Relaxed crystal structures

MgZn2F6 (P-31m), relaxed in r2SCAN+rVV10:
{"group": "P-31m", "cell": {"a": 5.081, "c": 4.408}, "sites": [["Mg", "1a", 0, 0, 0], ["Zn", "2d", "1/3", "2/3", 0.5], ["F", "6k", 0.3271, 0, 0.2532]]}

Li2PbF6 (P-31m), relaxed in r2SCAN+rVV10:
{"group": "P-31m", "cell": {"a": 4.969, "c": 4.65}, "sites": [["Pb", "1a", 0, 0, 0], ["Li", "2d", "1/3", "2/3", 0.5], ["F", "6k", 0.3404, 0, 0.2613]]}

Na2PbF6 (P42/mnm), relaxed in r2SCAN+rVV10:
{"group": "P4_2/mnm", "cell": {"a": 5.063, "c": 10.223}, "sites": [["Pb", "2a", 0, 0, 0], ["Na", "4e", 0, 0, 0.335], ["F", "4f", 0.2902, 0.2902, 0], ["F", "8j", 0.3093, 0.3093, 0.3469]]}

HgCd2F6 (P-3m1), relaxed in r2SCAN+rVV10:
{"group": "P-3m1", "cell": {"a": 3.831, "c": 9.402}, "sites": [["Hg", "1a", 0, 0, 0], ["Cd", "2d", "1/3", "2/3", 0.3371], ["F", "2c", 0, 0, 0.2573], ["F", "2d", "1/3", "2/3", 0.0903], ["F", "2d", "1/3", "2/3", 0.5822]]}

HgCd2F6 (Immm), relaxed in r2SCAN+rVV10:
{"group": "Immm", "cell": {"a": 3.831, "b": 11.493, "c": 5.429}, "sites": [["Hg", "2a", 0, 0, 0], ["Cd", "4g", 0, 0.3323, 0], ["F", "4j", 0.5, 0, 0.2585], ["F", "8l", 0, 0.1697, 0.2543]]}

Li2PbF6 (P42/mnm), relaxed in r2SCAN+rVV10:
{"group": "P4_2/mnm", "cell": {"a": 4.744, "c": 9.282}, "sites": [["Pb", "2a", 0, 0, 0], ["Li", "4e", 0, 0, 0.3375], ["F", "4f", 0.3101, 0.3101, 0], ["F", "8j", 0.2984, 0.2984, 0.3303]]}

Hg2BeF6 (C2/c), relaxed in r2SCAN+rVV10:
{"group": "C2/c", "cell": {"a": 13.336, "b": 4.27, "c": 8.006, "beta": 109.95}, "sites": [["Hg", "8f", 0.1568, 0.471, 0.0737], ["Be", "4e", 0, 0.026, 0.25], ["F", "8f", 0.2387, 0.9515, 0.1257], ["F", "8f", 1.0006, 0.2497, 0.0962], ["F", "8f", 0.1009, 0.8237, 0.3081]]}

HgBe2F6 (C2/c), relaxed in r2SCAN+rVV10:
{"group": "C2/c", "cell": {"a": 10.49, "b": 8.7, "c": 5.116, "beta": 108.51}, "sites": [["Hg", "4e", 0, 0.8405, 0.25], ["Be", "8f", 0.2808, 0.0779, 0.2904], ["F", "8f", 0.1258, 0.066, 0.1887], ["F", "8f", 0.3212, 0.249, 0.3146], ["F", "8f", 0.341, 0.006, 0.0723]]}

HgBe2F6 (C2/c), relaxed in r2SCAN+rVV10:
{"group": "C2/c", "cell": {"a": 13.946, "b": 4.021, "c": 8.076, "beta": 113.75}, "sites": [["Hg", "4e", 0, 0.422, 0.25], ["Be", "8f", 0.1775, 0.7763, 0.1995], ["F", "8f", 0.1031, 0.9376, 0.2747], ["F", "8f", 0.105, 0.5571, 0.0393], ["F", "8f", 0.2487, 1.0226, 0.1567]]}

Hg2BeF6 (I-42m), relaxed in r2SCAN+rVV10:
{"group": "I-42m", "cell": {"a": 4.139, "c": 13.891}, "sites": [["Be", "2a", 0, 0, 0], ["Hg", "4e", 0, 0, 0.3353], ["F", "4d", 0, 0.5, 0.25], ["F", "8i", 0.2097, 0.2097, 0.0668]]}

CaHg2F6 (Immm), relaxed in r2SCAN+rVV10:
{"group": "Immm", "cell": {"a": 3.873, "b": 11.668, "c": 5.498}, "sites": [["Ca", "2a", 0, 0, 0], ["Hg", "4g", 0, 0.3338, 0], ["F", "4j", 0.5, 0, 0.243], ["F", "8l", 0, 0.164, 0.246]]}

SrHg2F6 (Immm), relaxed in r2SCAN:
{"group": "Immm", "cell": {"a": 3.999, "b": 11.898, "c": 5.628}, "sites": [["Sr", "2a", 0, 0, 0], ["Hg", "4g", 0, 0.3318, 0], ["F", "4j", 0.5, 0, 0.2583], ["F", "8l", 0, 0.1702, 0.2546]]}

HgZn2F6 (P-31m), relaxed in r2SCAN+rVV10:
{"group": "P-31m", "cell": {"a": 5.304, "c": 4.799}, "sites": [["Hg", "1a", 0, 0, 0], ["Zn", "2d", "1/3", "2/3", 0.5], ["F", "6k", 0.3591, 0, 0.2732]]}

HgZn2F6 (Pbcn), relaxed in r2SCAN+rVV10:
{"group": "Pbcn", "cell": {"a": 14.869, "b": 5.573, "c": 5.332}, "sites": [["Hg", "4c", 0, 0.2247, 0.75], ["Zn", "8d", 0.172, 0.3369, 0.3321], ["F", "8d", 0.09, 0.0825, 0.4396], ["F", "8d", 0.0904, 0.4332, 0.0405], ["F", "8d", 0.2611, 0.1236, 0.1693]]}

HgZn2F6 (Pnma), relaxed in r2SCAN+rVV10:
{"group": "Pnma", "cell": {"a": 11.118, "b": 7.521, "c": 5.323}, "sites": [["Hg", "4c", 0.0482, 0.25, 0.5429], ["Zn", "8d", 0.1413, 0.9956, 0.0567], ["F", "8d", 0.9738, 0.0483, 0.2371], ["F", "8d", 0.2061, 0.067, 0.3933], ["F", "4c", 0.1452, 0.25, 0.936], ["F", "4c", 0.1152, 0.75, 0.1914]]}
